Relaxed structures from a DFT study of the 180° domain wall on (11-20) in wurtzite CdSe

They can include metastable forms and reference structures, such as a clean host or a free molecule. Learned potentials proposed many of the starting structures, and made any amorphous part.

The unit cell (CdSe), relaxed in r2SCAN+rVV10:
{"group": "P6_3mc", "cell": {"a": 4.316, "c": 7.043}, "sites": [["Cd", "2b", "1/3", "2/3", 0.0622], ["Se", "2b", "1/3", "2/3", 0.4378]]}

The unit cell (CdSe), relaxed in LDA:
{"group": "P6_3mc", "cell": {"a": 4.248, "c": 6.943}, "sites": [["Cd", "2b", "1/3", "2/3", 0.0624], ["Se", "2b", "1/3", "2/3", 0.4376]]}

The unit cell (CdSe), relaxed in HSE06:
{"group": "P6_3mc", "cell": {"a": 4.349, "c": 7.087}, "sites": [["Cd", "2b", "1/3", "2/3", 0.062], ["Se", "2b", "1/3", "2/3", 0.438]]}

The unit cell (CdSe), relaxed in r2SCAN:
{"group": "P6_3mc", "cell": {"a": 4.34, "c": 7.078}, "sites": [["Cd", "2b", "1/3", "2/3", 0.062], ["Se", "2b", "1/3", "2/3", 0.438]]}

The unit cell (CdSe), relaxed in PBEsol:
{"group": "P6_3mc", "cell": {"a": 4.303, "c": 7.021}, "sites": [["Cd", "2b", "1/3", "2/3", 0.0622], ["Se", "2b", "1/3", "2/3", 0.4378]]}
